Relaxed point defects in Zr2Ta2C3 (C2/m)

Each is one defect in a periodic cell, named by the atoms that it adds and removes. Nearby atoms may have rearranged, and its site needn't be the most stable one. Unless it was free, the lattice is the bulk crystal's, which may come from another functional.

One interstitial S atom (C30STa20Zr20), relaxed in r2SCAN with the lattice free:
71
Lattice="-4.1346 -8.1613 -5.4276 4.1325 -8.1546 5.4189 -10.9422 -0.0013 -0.0582" pbc="T T T"
C -4.121 -8.146 -5.41
Zr -11.206 -8.221 -4.665
C -12.713 -9.797 -4.076
C -12.708 -6.505 -4.073
C -7.191 -8.157 -3.949
Ta -8.542 -9.777 -3.468
Ta -3.116 -8.137 -3.497
Ta -8.439 -6.504 -3.334
Ta -11.98 -13.065 -1.976
Ta -12.004 -9.774 -1.978
Ta -12.013 -6.504 -1.976
Ta -12.003 -3.221 -1.956
Ta -6.523 -11.415 -1.911
Ta -6.495 -8.157 -1.872
Ta -6.489 -4.845 -1.898
C -7.849 -13.015 -1.408
C -2.366 -11.388 -1.384
C -7.855 -9.776 -1.365
C -2.405 -8.139 -1.434
C -2.386 -4.872 -1.374
C -7.829 -3.251 -1.395
C -7.824 -6.507 -1.317
Zr -9.424 -14.657 -0.794
Zr -9.46 -11.387 -0.751
Zr -3.989 -9.773 -0.761
Zr -3.995 -6.508 -0.758
Zr -9.423 -1.628 -0.793
Zr -3.868 -12.944 -0.725
Zr -9.443 -8.141 -0.747
Zr -9.44 -4.885 -0.724
Zr -3.962 -3.258 -0.697
S -5.473 -14.65 0.042
C 0.002 -13.032 0.014
C -5.481 -11.41 0.02
C -0.016 -9.76 0
C -5.487 -8.147 0.021
C -0.018 -6.508 0.003
C -5.475 -4.873 0.025
C 0.002 -3.254 0.021
C -5.459 -1.598 0.037
Zr -1.5 -11.408 0.742
Zr -1.548 -8.146 0.678
Zr -1.516 -4.86 0.727
Zr -6.97 -3.239 0.722
Zr -1.47 -14.662 0.793
Zr -7.084 -12.945 0.764
Zr -7.006 -9.771 0.768
Zr -6.996 -6.5 0.774
Zr -1.473 -1.621 0.812
C -3.133 -6.515 1.343
C -3.069 -13.017 1.42
C -8.615 -11.383 1.387
C -3.113 -9.772 1.375
C -8.63 -8.139 1.392
C -8.581 -4.867 1.383
C -3.096 -3.245 1.417
Ta -4.41 -11.376 1.947
Ta -4.463 -8.159 1.907
Ta -4.434 -4.883 1.936
Ta 1.009 -13.022 1.957
Ta 0.91 -9.691 1.999
Ta 0.908 -6.598 2.01
Ta 1.043 -3.255 1.951
C -0.674 -8.131 2.725
Ta -2.325 -6.61 3.302
Ta -2.246 -9.687 3.445
Ta -7.821 -8.134 3.477
C -3.674 -8.149 3.995
C 1.781 -9.779 4.077
C 1.777 -6.506 4.081
Zr 0.297 -8.205 4.734
